Relaxed point defects in Zr6O2N (Pnnm)

Each is one defect in a periodic cell, named by the atoms that it adds and removes. Nearby atoms may have rearranged, and its site needn't be the most stable one. Unless it was free, the lattice is the bulk crystal's, which may come from another functional.

One N vacancy (N7O16Zr48), relaxed in r2SCAN:
71
Lattice="0 5.6645 -9.8081 0 0 19.6161 10.3739 -11.3289 9.8081" pbc="T T T"
O 2.588 2.833 -6.482
Zr 1.273 3.828 -4.9
O 2.596 2.818 -3.325
Zr 6.468 -1.925 -1.654
Zr 1.296 3.781 -1.674
N 5.185 -2.83 0
Zr 3.858 -0.997 0
Zr 1.374 0.926 0
O 0.012 0.003 1.59
Zr 6.468 -1.925 1.654
Zr 1.296 3.781 1.674
Zr 9.074 -6.574 3.257
Zr 6.495 -4.755 3.255
Zr 3.882 -0.907 3.252
Zr 1.299 0.917 3.253
O 2.596 2.818 3.325
N 7.781 -5.668 4.911
Zr 3.922 -3.827 4.9
Zr 6.452 -1.837 4.908
N 2.593 0.004 4.897
Zr 1.273 3.828 4.9
O 2.588 2.833 6.482
Zr 9.075 -6.582 6.555
Zr 6.492 -4.757 6.556
Zr 3.879 -0.909 6.553
Zr 1.3 0.91 6.551
Zr 9.078 -9.445 8.134
O 5.187 -5.664 8.243
O 10.362 -5.667 8.218
Zr 3.906 -3.739 8.154
Zr 6.484 -1.922 8.163
Zr 1.283 3.73 8.158
Zr 9 -6.59 9.808
Zr 6.516 -4.667 9.808
N 5.189 -2.834 9.808
Zr 3.868 -0.996 9.808
Zr 1.296 0.978 9.808
N 0 2.832 9.808
O 5.187 -5.664 11.373
O 10.362 -5.667 11.398
Zr 9.078 -9.445 11.482
Zr 3.906 -3.739 11.462
Zr 6.484 -1.922 11.453
Zr 1.283 3.73 11.458
O 7.778 -8.483 13.133
Zr 9.075 -6.582 13.061
Zr 6.492 -4.757 13.06
Zr 3.879 -0.909 13.063
Zr 1.3 0.91 13.065
Zr 9.101 -9.493 14.708
N 7.781 -5.668 14.706
Zr 3.922 -3.827 14.716
Zr 6.452 -1.837 14.708
N 2.593 0.004 14.719
O 7.786 -8.497 16.29
Zr 9.074 -6.574 16.359
Zr 6.495 -4.755 16.361
Zr 3.882 -0.907 16.364
Zr 1.299 0.917 16.363
Zr 9.09 -9.394 17.966
O 5.187 -5.664 18.039
Zr 3.89 -3.742 17.971
O 0.012 0.003 18.026
Zr 9.078 -6.643 19.616
Zr 6.506 -4.668 19.616
O 5.187 -5.664 21.193
Zr 9.09 -9.394 21.266
Zr 3.89 -3.742 21.261
O 7.786 -8.497 22.942
Zr 9.101 -9.493 24.525
O 7.778 -8.483 26.1
